Relaxed point defects in Si2CuP3 (Cmc21)

Each is one defect in a periodic cell, named by the atoms that it adds and removes. Nearby atoms may have rearranged, and its site needn't be the most stable one. Unless it was free, the lattice is the bulk crystal's, which may come from another functional.

One P vacancy (Cu12P35Si24, charge -3), loosely relaxed in r2SCAN:
71
Lattice="-11.0011 0 0 -5.5006 -9.5717 0 0 0 12.2095" pbc="T T T"
Si -7.241 -8.484 0.025
Si -12.78 -5.258 0.027
Si -7.283 -2.118 0.022
Cu -10.981 -8.459 0.074
Cu -5.488 -5.282 0.063
Cu -10.969 -2.054 0.092
Si -14.544 -8.429 0.169
P -11.337 -8.547 2.3
P -7.37 -8.453 2.318
P -12.879 -5.461 2.25
P -9.191 -5.351 2.277
P -5.463 -5.341 2.329
P -7.327 -2.189 2.313
P -3.619 -2.098 2.279
P -10.875 -1.988 2.353
Si -13.977 -8.077 2.536
Si -9.452 -7.519 2.963
Si -7.283 -4.33 3.016
Si -3.615 -4.258 2.958
Si -1.74 -1.032 3.005
Si -9.016 -0.811 3.049
Cu -5.313 -7.481 3.138
Cu -11.026 -4.243 3.065
Cu -5.462 -1.092 3.075
P -12.906 -7.463 5.223
P -9.189 -7.449 5.284
P -11.031 -4.274 5.349
P -7.347 -4.271 5.321
P -3.633 -4.259 5.283
P -1.832 -1.054 5.321
P -5.476 -7.472 5.403
P -9.135 -1.055 5.353
P -5.491 -1.061 5.352
Si -3.693 -2.129 6.048
Si -14.639 -8.485 6.145
Cu -11.061 -8.468 6.133
Si -7.315 -8.492 6.062
Si -12.821 -5.417 6.055
Si -9.223 -5.32 6.05
Cu -5.498 -5.294 6.147
Cu -11.002 -2.118 6.144
Si -7.292 -2.133 6.076
P -14.636 -8.506 8.429
P -10.983 -8.49 8.402
P -7.327 -8.5 8.382
P -12.83 -5.29 8.363
P -9.137 -5.316 8.371
P -5.478 -5.318 8.423
P -10.967 -2.103 8.42
P -7.321 -2.132 8.382
P -3.627 -2.115 8.359
Si -12.77 -7.416 9.135
Si -7.276 -4.262 9.148
Si -3.679 -4.233 9.142
Si -1.768 -1.063 9.145
Si -9.186 -7.441 9.15
Cu -10.959 -4.266 9.207
Cu -5.459 -1.084 9.198
Si -9.163 -1.05 9.192
Cu -5.471 -7.475 9.267
P -12.792 -7.364 11.394
P -3.635 -4.219 11.427
P -1.815 -1.039 11.447
P -5.408 -7.461 11.54
P -9.117 -7.437 11.451
P -10.973 -4.202 11.476
P -7.323 -4.244 11.452
P -9.105 -0.99 11.479
P -5.489 -1.047 11.468
Si -9.2 -5.293 12.2
Si -3.686 -2.088 12.194

One P vacancy (Cu12P35Si24, charge +1), loosely relaxed in r2SCAN:
71
Lattice="-11.0011 0 0 -5.5006 -9.5717 0 0 0 12.2095" pbc="T T T"
Cu -11.014 -2.099 0.037
Cu -11.009 -8.473 0.058
Cu -5.518 -5.28 0.098
P -14.63 -8.535 2.284
P -10.989 -8.513 2.321
P -7.36 -8.537 2.29
P -12.842 -5.329 2.26
P -9.157 -5.319 2.262
P -10.995 -2.143 2.29
P -7.334 -2.127 2.271
P -3.656 -2.128 2.271
P -5.501 -5.304 2.374
Cu -5.48 -7.461 2.875
Si -12.783 -7.453 3.03
Si -9.199 -7.433 3.04
Si -7.317 -4.252 3.028
Si -3.676 -4.245 3.026
Si -9.199 -1.09 3.029
Si -1.784 -1.105 3.031
Cu -10.988 -4.293 3.083
Cu -5.48 -1.096 3.092
P -12.893 -7.46 5.324
P -9.103 -7.451 5.34
P -11.004 -4.274 5.343
P -7.388 -4.226 5.315
P -3.622 -4.231 5.315
P -9.177 -1.057 5.31
P -5.5 -1.056 5.35
P -1.814 -1.073 5.322
Si -14.86 -8.483 6.05
Cu -11.022 -8.471 6.145
Si -7.175 -8.507 6.059
Si -12.794 -5.337 6.092
Si -9.218 -5.311 6.095
Cu -11.004 -2.132 6.146
Si -7.319 -2.095 6.093
Si -3.707 -2.096 6.106
Cu -5.504 -4.919 6.268
P -14.685 -8.518 8.357
P -10.991 -8.526 8.407
P -7.319 -8.523 8.353
P -12.835 -5.331 8.38
P -9.164 -5.318 8.384
P -5.499 -5.338 8.432
P -10.995 -2.163 8.409
P -7.34 -2.126 8.383
P -3.66 -2.131 8.395
Si -12.804 -7.467 9.113
Si -9.185 -7.445 9.125
Si -7.304 -4.266 9.134
Si -3.684 -4.263 9.147
Si -9.212 -1.069 9.124
Si -1.775 -1.088 9.119
Cu -5.494 -7.491 9.24
Cu -10.991 -4.301 9.216
Cu -5.487 -1.098 9.213
P -12.842 -7.453 11.422
P -9.156 -7.443 11.427
P -3.665 -4.25 11.443
P -7.34 -4.247 11.438
P -9.167 -1.058 11.422
P -1.837 -1.062 11.422
P -5.504 -7.42 11.497
P -11.005 -4.247 11.469
P -5.503 -1.05 11.474
Si -14.709 -8.497 12.179
Si -7.302 -8.512 12.185
Si -12.803 -5.325 12.173
Si -9.207 -5.305 12.172
Si -7.307 -2.118 12.18
Si -3.703 -2.109 12.179

One P vacancy (Cu12P35Si24, charge -1), loosely relaxed in r2SCAN:
71
Lattice="-11.0011 0 0 -5.5006 -9.5717 0 0 0 12.2095" pbc="T T T"
Cu -10.968 -8.47 0.01
Cu -5.51 -5.268 0.018
Cu -10.973 -2.026 0.101
Si -14.551 -8.354 0.211
P -11.134 -8.597 2.256
P -7.454 -8.501 2.265
P -12.903 -5.519 2.26
P -9.207 -5.315 2.261
P -5.515 -5.283 2.272
P -3.586 -2.17 2.253
P -7.326 -2.113 2.293
P -10.851 -1.952 2.357
Si -13.26 -7.898 2.771
Si -9.362 -7.458 3.01
Si -7.328 -4.251 3.022
Si -3.664 -4.295 2.999
Si -1.755 -1.064 3.02
Cu -11.044 -4.245 3.075
Cu -5.416 -1.156 3.084
Cu -5.791 -7.311 3.198
Si -9 -0.785 3.175
P -12.897 -7.511 5.181
P -9.178 -7.449 5.308
P -11.027 -4.272 5.347
P -7.341 -4.276 5.326
P -3.66 -4.28 5.298
P -1.833 -1.087 5.326
P -5.467 -7.506 5.383
P -9.153 -1.122 5.422
P -5.491 -1.082 5.354
Si -12.821 -5.4 6.019
Si -14.66 -8.54 6.136
Cu -11.055 -8.486 6.113
Si -7.311 -8.534 6.07
Si -9.219 -5.314 6.062
Cu -5.512 -5.333 6.143
Si -7.279 -2.153 6.114
Si -3.697 -2.141 6.062
Cu -11.034 -2.148 6.203
P -12.83 -5.316 8.325
P -14.647 -8.485 8.411
P -10.992 -8.506 8.379
P -7.328 -8.511 8.375
P -9.153 -5.312 8.369
P -5.492 -5.331 8.416
P -7.326 -2.128 8.406
P -3.636 -2.13 8.364
P -10.962 -2.117 8.466
Si -12.771 -7.429 9.109
Si -9.192 -7.442 9.114
Si -7.285 -4.263 9.136
Si -3.681 -4.256 9.116
Si -1.776 -1.076 9.141
Cu -10.986 -4.287 9.218
Cu -5.459 -1.087 9.191
Si -9.164 -1.023 9.202
Cu -5.487 -7.478 9.256
P -12.784 -7.391 11.37
P -9.129 -7.417 11.408
P -7.344 -4.225 11.436
P -3.637 -4.238 11.408
P -1.824 -1.038 11.44
P -5.424 -7.443 11.526
P -10.993 -4.174 11.491
P -5.489 -1.056 11.454
P -9.123 -0.936 11.509
Si -7.265 -8.473 12.179
Si -12.779 -5.298 12.181
Si -9.21 -5.281 12.174
Si -7.307 -2.095 12.202
Si -3.689 -2.105 12.166

One P vacancy (Cu12P35Si24, charge -2, atomic moments summing to 0.5 μB), loosely relaxed in r2SCAN:
71
Lattice="-11.0011 0 0 -5.5006 -9.5717 0 0 0 12.2095" pbc="T T T"
Cu -10.967 -8.46 0.037
Cu -5.495 -5.279 0.03
Si -7.291 -2.111 0.005
Cu -10.965 -2.026 0.094
Si -14.523 -8.387 0.216
P -11.277 -8.565 2.272
P -7.432 -8.472 2.294
P -12.887 -5.475 2.253
P -9.198 -5.337 2.265
P -5.482 -5.316 2.291
P -7.332 -2.155 2.299
P -3.616 -2.127 2.263
P -10.868 -1.964 2.358
Si -13.606 -7.968 2.657
Si -9.434 -7.486 2.993
Si -7.305 -4.299 3.02
Si -3.642 -4.27 2.981
Si -1.756 -1.048 3.013
Cu -11.026 -4.233 3.073
Cu -5.451 -1.115 3.082
Si -9.009 -0.778 3.107
Cu -5.564 -7.406 3.167
P -12.915 -7.493 5.182
P -9.189 -7.455 5.304
P -7.337 -4.284 5.325
P -3.646 -4.27 5.294
P -1.833 -1.079 5.322
P -5.468 -7.5 5.396
P -11.026 -4.28 5.357
P -9.144 -1.093 5.385
P -5.49 -1.073 5.357
Si -12.821 -5.418 6.031
Si -14.647 -8.523 6.146
Cu -11.072 -8.475 6.123
Si -7.315 -8.524 6.066
Si -9.217 -5.323 6.056
Cu -5.499 -5.324 6.148
Si -7.285 -2.15 6.09
Si -3.695 -2.137 6.06
Cu -11.017 -2.136 6.172
P -12.823 -5.309 8.34
P -14.64 -8.495 8.423
P -10.993 -8.501 8.39
P -7.325 -8.503 8.38
P -9.144 -5.316 8.37
P -5.481 -5.33 8.423
P -10.96 -2.107 8.443
P -7.324 -2.132 8.39
P -3.632 -2.124 8.366
Si -12.771 -7.424 9.127
Si -9.192 -7.445 9.127
Si -7.278 -4.265 9.137
Si -3.673 -4.249 9.126
Si -1.769 -1.069 9.14
Cu -10.97 -4.275 9.208
Cu -5.462 -1.088 9.194
Si -9.159 -1.035 9.202
Cu -5.475 -7.479 9.272
P -12.777 -7.365 11.385
P -9.122 -7.422 11.424
P -7.331 -4.238 11.439
P -3.633 -4.227 11.415
P -1.819 -1.037 11.442
P -5.405 -7.464 11.549
P -10.978 -4.174 11.478
P -9.105 -0.956 11.502
P -5.488 -1.049 11.459
Si -7.257 -8.477 12.208
Si -12.772 -5.266 12.207
Si -9.206 -5.282 12.183
Si -3.688 -2.095 12.176

One P vacancy (Cu12P35Si24, charge -4, atomic moments summing to 0.5 μB), loosely relaxed in r2SCAN:
71
Lattice="-11.0011 0 0 -5.5006 -9.5717 0 0 0 12.2095" pbc="T T T"
Si -7.24 -8.481 0.014
Si -9.196 -5.29 0.004
Si -7.291 -2.109 0.013
Si -14.624 -8.466 0.14
Cu -10.975 -8.455 0.115
Si -12.786 -5.267 0.063
Cu -5.495 -5.277 0.084
Cu -10.988 -2.082 0.097
P -7.272 -8.465 2.3
P -12.84 -5.441 2.263
P -9.139 -5.363 2.287
P -5.437 -5.331 2.345
P -7.342 -2.138 2.302
P -3.657 -2.089 2.286
P -11.203 -8.452 2.367
Si -14.216 -8.252 2.431
P -10.934 -2.102 2.362
Si -9.327 -7.554 2.949
Si -3.568 -4.261 2.945
Si -7.257 -4.288 2.991
Si -1.754 -1.054 2.987
Si -9.137 -0.872 3.002
Cu -5.348 -7.487 3.141
Cu -10.99 -4.299 3.08
Cu -5.469 -1.038 3.078
P -12.871 -7.445 5.248
P -9.157 -7.451 5.285
P -7.343 -4.257 5.304
P -3.613 -4.253 5.279
P -1.834 -1.053 5.309
P -9.144 -1.031 5.329
P -5.469 -7.452 5.405
P -11.024 -4.278 5.362
P -5.496 -1.047 5.353
Si -9.209 -5.321 6.045
Si -3.697 -2.124 6.047
Si -14.618 -8.455 6.124
Cu -11.036 -8.465 6.148
Si -7.296 -8.49 6.066
Si -12.813 -5.422 6.077
Cu -5.492 -5.272 6.137
Cu -10.998 -2.107 6.141
Si -7.304 -2.121 6.057
P -14.634 -8.504 8.418
P -10.979 -8.474 8.421
P -7.326 -8.497 8.382
P -12.832 -5.288 8.383
P -9.132 -5.316 8.369
P -5.469 -5.297 8.415
P -10.972 -2.101 8.42
P -7.329 -2.121 8.367
P -3.635 -2.111 8.367
Si -7.274 -4.253 9.139
Si -1.772 -1.059 9.146
Cu -5.466 -7.457 9.245
Si -12.777 -7.418 9.173
Si -9.178 -7.436 9.167
Cu -10.956 -4.265 9.207
Si -3.673 -4.225 9.163
Cu -5.467 -1.074 9.203
Si -9.167 -1.047 9.185
P -12.816 -7.389 11.436
P -7.324 -4.24 11.445
P -3.634 -4.216 11.446
P -1.821 -1.044 11.447
P -9.125 -7.429 11.461
P -5.435 -7.445 11.497
P -10.977 -4.229 11.472
P -9.128 -1.011 11.463
P -5.497 -1.029 11.475
Si -3.7 -2.08 12.208

One Cu vacancy (Cu11P36Si24, charge -1), loosely relaxed in r2SCAN:
71
Lattice="-11.0011 0 0 -5.5006 -9.5717 0 0 0 12.2095" pbc="T T T"
Si -14.712 -8.488 0.01
Si -7.309 -8.517 0.004
Cu -11.018 -8.478 0.052
Cu -5.517 -5.297 0.097
Cu -11.014 -2.097 0.058
P -14.706 -8.457 2.297
P -11.006 -8.504 2.314
P -7.324 -8.496 2.284
P -12.835 -5.306 2.275
P -9.139 -5.313 2.276
P -10.994 -2.115 2.322
P -7.347 -2.123 2.269
P -3.654 -2.118 2.271
P -5.475 -5.372 2.364
Si -12.816 -7.454 3.015
Si -9.186 -7.452 3.021
Si -7.25 -4.269 3.01
Si -3.715 -4.249 3.017
Si -1.795 -1.05 3.016
Si -9.195 -1.023 3.022
Cu -10.971 -4.275 3.09
Cu -5.488 -1.09 3.094
P -5.503 -7.49 5.25
P -12.85 -7.446 5.324
P -9.152 -7.448 5.325
P -7.331 -4.261 5.322
P -3.659 -4.251 5.322
P -9.154 -1.052 5.323
P -1.851 -1.063 5.324
P -10.998 -4.25 5.357
P -5.505 -1.06 5.363
Si -14.737 -8.481 6.069
Si -7.271 -8.504 6.067
Cu -5.504 -5.35 6.13
Si -12.801 -5.32 6.071
Si -9.199 -5.309 6.066
Cu -11.012 -2.097 6.148
Si -7.305 -2.136 6.074
Si -3.707 -2.118 6.077
Cu -11.014 -8.477 6.156
P -14.662 -8.508 8.378
P -11 -8.511 8.419
P -7.341 -8.517 8.374
P -12.84 -5.324 8.374
P -9.154 -5.325 8.372
P -5.494 -5.333 8.405
P -10.996 -2.128 8.413
P -7.346 -2.136 8.375
P -3.655 -2.132 8.377
Si -12.8 -7.459 9.134
Si -9.193 -7.449 9.139
Si -7.289 -4.276 9.127
Si -3.697 -4.26 9.136
Si -9.198 -1.058 9.143
Si -1.792 -1.077 9.134
Cu -5.491 -7.483 9.217
Cu -10.982 -4.286 9.198
Cu -5.488 -1.099 9.199
P -12.852 -7.441 11.435
P -9.159 -7.44 11.435
P -7.337 -4.259 11.433
P -3.667 -4.257 11.436
P -9.158 -1.051 11.439
P -1.849 -1.067 11.433
P -5.511 -7.447 11.475
P -11.001 -4.246 11.464
P -5.507 -1.059 11.464
Si -12.8 -5.316 12.189
Si -9.205 -5.305 12.19
Si -7.305 -2.129 12.188
Si -3.712 -2.116 12.186

One Si vacancy (Cu12P36Si23, charge -4), relaxed in r2SCAN:
71
Lattice="-11.0011 0 0 -5.5006 -9.5717 0 0 0 12.2095" pbc="T T T"
Cu -11.103 -8.444 0.042
Cu -5.496 -5.416 0.023
Cu -10.99 -2.022 0.048
P -14.631 -8.525 2.153
P -7.344 -8.497 2.217
P -12.826 -5.368 2.229
P -9.14 -5.327 2.243
P -7.383 -2.121 2.223
P -3.649 -2.143 2.238
P -11.022 -8.495 2.317
P -5.485 -5.354 2.299
P -10.972 -2.089 2.326
Si -12.884 -7.518 3.027
Si -9.193 -7.463 3.005
Si -7.274 -4.252 2.981
Si -3.673 -4.281 2.982
Si -1.792 -1.054 2.984
Si -9.179 -0.948 3.046
Cu -5.452 -7.523 3.102
Cu -10.983 -4.28 3.063
Cu -5.494 -1.109 3.059
P -12.845 -7.432 5.34
P -9.152 -7.438 5.313
P -10.991 -4.255 5.341
P -7.34 -4.258 5.302
P -3.643 -4.256 5.301
P -5.511 -1.076 5.339
P -1.863 -1.06 5.304
P -5.495 -7.471 5.374
P -9.15 -1.072 5.354
Si -14.689 -8.507 6.145
Cu -11.009 -8.49 6.148
Si -7.304 -8.514 6.104
Si -12.79 -5.318 6.097
Si -9.198 -5.308 6.086
Si -7.305 -2.143 6.108
Si -3.712 -2.122 6.079
Cu -5.504 -5.299 6.154
Cu -11.034 -2.1 6.155
P -14.63 -8.517 8.424
P -11.015 -8.49 8.411
P -7.341 -8.505 8.399
P -12.83 -5.311 8.384
P -9.143 -5.32 8.388
P -5.487 -5.338 8.426
P -10.998 -2.095 8.418
P -7.357 -2.136 8.393
P -3.658 -2.133 8.384
Si -9.217 -7.453 9.161
Si -12.776 -7.419 9.248
Cu -10.968 -4.254 9.216
Si -7.273 -4.271 9.162
Si -3.691 -4.261 9.163
Cu -5.485 -1.089 9.212
Si -1.796 -1.074 9.163
Cu -5.502 -7.489 9.305
Si -9.195 -1.071 9.266
P -9.232 -7.452 11.436
P -13 -7.448 11.445
P -7.287 -4.284 11.447
P -3.635 -4.273 11.448
P -1.878 -1.02 11.448
P -10.972 -4.17 11.492
P -5.562 -1.054 11.484
P -9.163 -0.863 11.464
P -5.353 -7.615 11.57
Si -7.246 -8.394 12.083
Si -12.731 -5.389 12.098
Si -9.195 -5.299 12.131
Si -7.445 -2.097 12.093
Si -3.743 -2.112 12.133

One Si vacancy (Cu12P36Si23, charge -3, atomic moments summing to 0.6 μB), loosely relaxed in r2SCAN:
71
Lattice="-11.0011 0 0 -5.5006 -9.5717 0 0 0 12.2095" pbc="T T T"
Cu -11.112 -8.417 0.033
Cu -10.965 -2.033 0.043
Cu -5.492 -5.312 0.064
P -14.622 -8.533 2.132
P -12.823 -5.353 2.247
P -7.379 -2.122 2.244
P -11.019 -8.499 2.312
P -7.345 -8.512 2.264
P -9.144 -5.323 2.261
P -5.484 -5.345 2.329
P -10.972 -2.111 2.321
P -3.656 -2.135 2.259
Si -12.881 -7.506 3.017
Si -9.205 -7.454 3.019
Si -7.281 -4.252 3.002
Si -3.668 -4.271 2.998
Si -1.786 -1.081 2.997
Si -9.191 -0.959 3.039
Cu -5.439 -7.529 3.094
Cu -10.982 -4.284 3.086
Cu -5.498 -1.104 3.078
P -12.846 -7.445 5.329
P -9.151 -7.445 5.323
P -7.334 -4.257 5.318
P -3.64 -4.259 5.312
P -9.154 -1.067 5.341
P -1.85 -1.068 5.309
P -5.485 -7.467 5.364
P -10.995 -4.26 5.359
P -5.508 -1.072 5.355
Si -14.687 -8.511 6.128
Si -7.292 -8.518 6.08
Si -12.792 -5.333 6.092
Si -9.195 -5.31 6.079
Si -7.308 -2.138 6.099
Si -3.706 -2.123 6.074
Cu -11.01 -8.487 6.157
Cu -5.5 -5.305 6.155
Cu -11.024 -2.103 6.153
P -14.625 -8.535 8.401
P -11.011 -8.495 8.419
P -7.35 -8.527 8.378
P -12.828 -5.323 8.381
P -9.142 -5.322 8.381
P -5.479 -5.342 8.425
P -10.993 -2.12 8.412
P -7.338 -2.142 8.388
P -3.657 -2.136 8.378
Si -9.207 -7.453 9.144
Si -7.272 -4.277 9.149
Si -1.788 -1.09 9.145
Cu -5.491 -7.513 9.232
Si -12.784 -7.431 9.236
Cu -10.97 -4.274 9.213
Si -3.682 -4.263 9.153
Si -9.187 -1.092 9.236
Cu -5.476 -1.091 9.215
P -13.045 -7.452 11.449
P -9.205 -7.441 11.434
P -7.31 -4.263 11.442
P -3.623 -4.245 11.44
P -1.856 -1.056 11.44
P -9.141 -0.881 11.435
P -5.511 -7.432 11.47
P -10.976 -4.191 11.484
P -5.545 -1.036 11.485
Si -12.744 -5.385 12.124
Si -7.424 -2.081 12.121
Si -7.294 -8.471 12.155
Si -9.198 -5.291 12.159
Si -3.739 -2.101 12.16

One interstitial P atom (Cu12P37Si24, charge +1), loosely relaxed in r2SCAN:
73
Lattice="-11.0011 0 0 -5.5006 -9.5717 0 0 0 12.2095" pbc="T T T"
Cu -11.011 -8.499 0.044
Si -9.21 -5.317 -0.001
Cu -5.516 -5.306 0.015
Cu -11.011 -2.104 0.078
P -14.613 -8.56 2.245
P -10.993 -8.553 2.293
P -7.391 -8.57 2.256
P -12.842 -5.35 2.3
P -9.173 -5.339 2.303
P -5.51 -5.299 2.267
P -11 -2.159 2.335
P -7.341 -2.158 2.284
P -3.663 -2.156 2.29
Cu -5.492 -7.542 2.944
Si -7.311 -4.29 3.039
Si -3.699 -4.283 3.041
Si -9.194 -1.095 3.036
Si -1.801 -1.115 3.041
Si -12.755 -7.487 3.052
Si -9.238 -7.464 3.066
Cu -10.997 -4.306 3.138
Cu -5.493 -1.118 3.111
P -6.571 -6.959 4.907
P -4.463 -6.941 4.938
P -7.385 -4.216 5.338
P -3.61 -4.209 5.336
P -9.16 -1.028 5.334
P -1.834 -1.047 5.345
P -12.625 -7.461 5.352
P -9.378 -7.443 5.363
P -11.006 -4.178 5.393
P -5.496 -1.099 5.367
Si -14.451 -8.507 6.115
Si -7.561 -8.533 6.113
Si -12.755 -5.323 6.099
Si -9.25 -5.301 6.105
Cu -5.501 -5.209 6.145
Si -7.316 -2.1 6.11
Si -3.677 -2.103 6.114
Cu -11.002 -2.042 6.206
Cu -11.009 -8.616 6.289
P -14.65 -8.514 8.383
P -7.357 -8.519 8.38
P -12.83 -5.341 8.393
P -9.179 -5.328 8.398
P -5.502 -5.338 8.409
P -7.345 -2.138 8.395
P -3.663 -2.135 8.403
P -10.996 -8.562 8.506
P -10.997 -2.151 8.451
Si -7.309 -4.282 9.127
Si -3.687 -4.271 9.134
Si -1.793 -1.093 9.144
Si -12.788 -7.467 9.158
Si -9.203 -7.45 9.165
Cu -5.491 -7.487 9.172
Cu -10.996 -4.301 9.25
Si -9.199 -1.078 9.151
Cu -5.494 -1.147 9.257
P -12.838 -7.458 11.445
P -5.503 -7.461 11.447
P -9.161 -7.448 11.449
P -7.351 -4.277 11.426
P -3.656 -4.27 11.43
P -9.156 -1.083 11.44
P -1.841 -1.09 11.44
P -11.007 -4.256 11.505
P -5.503 -1.081 11.502
Si -14.701 -8.518 12.161
Si -7.304 -8.534 12.164
Si -12.805 -5.336 12.208
Si -7.3 -2.158 12.196
Si -3.706 -2.139 12.199

One interstitial P atom (Cu12P37Si24, charge +3), loosely relaxed in r2SCAN:
73
Lattice="-11.0011 0 0 -5.5006 -9.5717 0 0 0 12.2095" pbc="T T T"
Cu -11.023 -8.481 0.073
Cu -5.5 -5.387 0.088
Cu -11.026 -2.102 0.092
P -14.633 -8.578 2.22
P -7.451 -8.567 2.237
P -12.816 -5.344 2.243
P -3.694 -2.073 2.249
P -11.033 -8.543 2.319
P -9.214 -5.335 2.269
P -11.033 -2.155 2.341
P -7.348 -2.137 2.283
P -5.543 -5.256 2.399
Cu -5.574 -7.653 2.955
Si -12.811 -7.475 3.03
Si -9.264 -7.448 3.033
Si -3.577 -4.167 2.987
Si -9.221 -1.107 3.042
Si -1.822 -1.094 3.043
Cu -11.011 -4.297 3.135
Si -7.433 -4.234 3.081
Cu -5.514 -1.106 3.137
P -4.55 -6.132 4.217
P -12.831 -7.452 5.336
P -9.236 -7.4 5.323
P -3.567 -4.138 5.33
P -9.167 -1.122 5.34
P -5.517 -7.656 5.425
P -7.374 -4.27 5.361
P -11.021 -4.231 5.385
P -1.856 -1.061 5.354
P -5.53 -1.044 5.385
Si -14.594 -8.6 6.14
Si -7.51 -8.542 6.13
Si -12.774 -5.335 6.134
Si -9.247 -5.291 6.134
Cu -5.457 -5.312 6.123
Si -7.297 -2.139 6.128
Cu -11.029 -8.478 6.201
Cu -11.035 -2.091 6.185
Si -3.734 -2.026 6.167
P -14.657 -8.548 8.407
P -11.004 -8.54 8.444
P -7.366 -8.513 8.393
P -12.834 -5.342 8.412
P -9.177 -5.326 8.417
P -5.485 -5.345 8.396
P -11.014 -2.16 8.429
P -7.34 -2.151 8.413
P -3.68 -2.115 8.438
Si -12.793 -7.481 9.149
Si -7.299 -4.294 9.143
Si -3.684 -4.264 9.144
Si -1.79 -1.091 9.145
Si -9.224 -7.451 9.162
Cu -5.491 -7.483 9.184
Cu -10.998 -4.293 9.23
Si -9.212 -1.111 9.154
Cu -5.512 -1.106 9.249
P -12.841 -7.462 11.433
P -9.18 -7.449 11.444
P -9.172 -1.112 11.438
P -1.838 -1.09 11.432
P -5.506 -7.485 11.453
P -7.319 -4.292 11.47
P -3.675 -4.274 11.452
P -11.002 -4.23 11.478
P -5.52 -1.049 11.497
Si -14.695 -8.543 12.141
Si -7.328 -8.537 12.151
Si -12.788 -5.33 12.159
Si -9.219 -5.313 12.179
Si -7.302 -2.15 12.188
Si -3.716 -2.115 12.158

One interstitial P atom (Cu12P37Si24, charge -1), loosely relaxed in r2SCAN:
73
Lattice="-11.0011 0 0 -5.5006 -9.5717 0 0 0 12.2095" pbc="T T T"
Si -12.733 -5.392 0.02
Cu -10.956 -2.13 0.02
Cu -10.954 -8.483 0.088
Cu -5.557 -5.361 0.054
P -7.304 -8.465 2.21
P -3.596 -2.148 2.219
P -14.617 -8.509 2.293
P -10.966 -8.51 2.341
P -12.784 -5.361 2.283
P -5.53 -5.37 2.284
P -9.154 -5.315 2.271
P -10.91 -2.159 2.266
P -7.294 -2.157 2.283
Si -3.686 -4.321 2.901
Si -1.699 -1.037 2.852
Si -9.163 -7.441 3.029
Si -7.284 -4.286 3.031
Si -9.147 -1.066 3.029
Si -12.761 -7.461 3.087
Cu -5.452 -7.494 3.121
Cu -10.972 -4.286 3.139
Cu -5.427 -1.112 3.075
P -3.746 -4.251 5.131
P -1.793 -0.998 5.075
P -9.138 -7.418 5.315
P -7.356 -4.243 5.33
P -9.131 -1.016 5.32
P -5.561 -0.955 5.34
P -5.487 -7.432 5.38
P -12.857 -7.312 5.371
P -11.021 -4.192 5.396
Si -3.707 -2.056 5.613
Si -7.29 -8.533 6.046
Si -14.666 -8.462 6.086
Cu -11.024 -8.393 6.149
Si -9.232 -5.282 6.081
Si -7.298 -2.117 6.071
Cu -11 -2.019 6.124
Cu -5.522 -5.277 6.153
Si -12.911 -5.11 6.163
P -2.539 -2.564 7.347
P -7.365 -8.628 8.347
P -14.634 -8.531 8.385
P -10.996 -8.514 8.4
P -5.526 -5.419 8.42
P -12.903 -5.314 8.45
P -9.176 -5.342 8.371
P -7.338 -2.164 8.362
P -10.934 -2.107 8.426
P -3.875 -2.281 8.996
Si -12.789 -7.464 9.146
Si -9.176 -7.479 9.106
Si -7.3 -4.307 9.106
Si -1.857 -1.206 9.103
Cu -5.522 -7.577 9.181
Cu -10.996 -4.288 9.189
Si -9.144 -1.082 9.165
Cu -5.657 -1.011 9.277
Si -3.785 -4.432 9.379
P -12.797 -7.496 11.445
P -9.12 -7.456 11.409
P -5.454 -7.477 11.436
P -7.326 -4.269 11.41
P -1.773 -1.056 11.436
P -10.985 -4.277 11.451
P -9.106 -1.072 11.452
P -5.479 -1.067 11.526
P -3.629 -4.373 11.614
Si -14.667 -8.517 12.205
Si -7.26 -8.512 12.158
Si -9.184 -5.319 12.17
Si -7.266 -2.154 12.205
Si -3.636 -2.149 12.153

One interstitial P atom (Cu12P37Si24, charge -3), relaxed in r2SCAN:
73
Lattice="-11.0011 0 0 -5.5006 -9.5717 0 0 0 12.2095" pbc="T T T"
Cu -10.92 -8.523 0.103
Cu -5.63 -5.337 0.096
Cu -10.933 -2.163 0.093
P -3.618 -2.181 2.045
P -7.315 -8.461 2.246
P -12.817 -5.389 2.245
P -14.624 -8.535 2.273
P -5.569 -5.398 2.301
P -9.183 -5.328 2.261
P -10.953 -2.164 2.329
P -7.335 -2.172 2.263
P -10.97 -8.533 2.351
Si -3.711 -4.309 2.818
Si -1.792 -1.062 2.845
Si -9.178 -7.447 3.04
Si -7.32 -4.295 3.023
Cu -5.43 -1.158 3.021
Si -9.173 -1.083 3.034
Si -12.774 -7.475 3.085
Cu -5.449 -7.521 3.126
Cu -11.007 -4.313 3.145
P -3.775 -4.283 5.043
P -1.882 -1.032 5.11
P -9.154 -7.417 5.332
P -7.41 -4.253 5.315
P -9.162 -1.02 5.326
P -5.593 -0.991 5.296
P -5.495 -7.464 5.373
P -12.866 -7.301 5.371
P -11.066 -4.199 5.41
Si -3.774 -2.133 5.661
Si -14.658 -8.463 6.078
Si -7.304 -8.546 6.055
Cu -11.042 -8.426 6.138
Si -9.275 -5.28 6.092
Cu -5.568 -5.293 6.086
Si -7.327 -2.128 6.064
Cu -11.064 -2.011 6.12
Si -12.971 -5.063 6.229
P -2.887 -2.992 7.409
P -10.938 -8.56 8.392
P -14.616 -8.544 8.376
P -7.303 -8.493 8.363
P -5.534 -5.374 8.353
P -9.197 -5.307 8.383
P -11.034 -2.098 8.406
P -7.303 -2.144 8.364
P -12.885 -5.443 8.482
Si -9.165 -7.449 9.12
Si -7.294 -4.296 9.099
Si -9.189 -1.106 9.114
Si -12.739 -7.553 9.176
Cu -5.444 -7.482 9.173
Si -3.766 -4.379 9.235
Cu -11.036 -4.283 9.194
P -3.542 -2.128 9.292
Cu -5.545 -1.074 9.261
Si -1.665 -0.932 9.374
P -9.108 -7.451 11.422
P -5.41 -7.392 11.423
P -7.368 -4.257 11.405
P -9.159 -1.092 11.402
P -12.762 -7.549 11.464
P -3.714 -4.499 11.521
P -11.05 -4.275 11.458
P -5.525 -1.091 11.526
P -1.689 -0.924 11.61
Si -3.608 -2.214 11.862
Si -14.67 -8.526 12.173
Si -7.192 -8.4 12.202
Si -12.818 -5.415 12.19
Si -9.233 -5.308 12.153
Si -7.308 -2.13 12.175
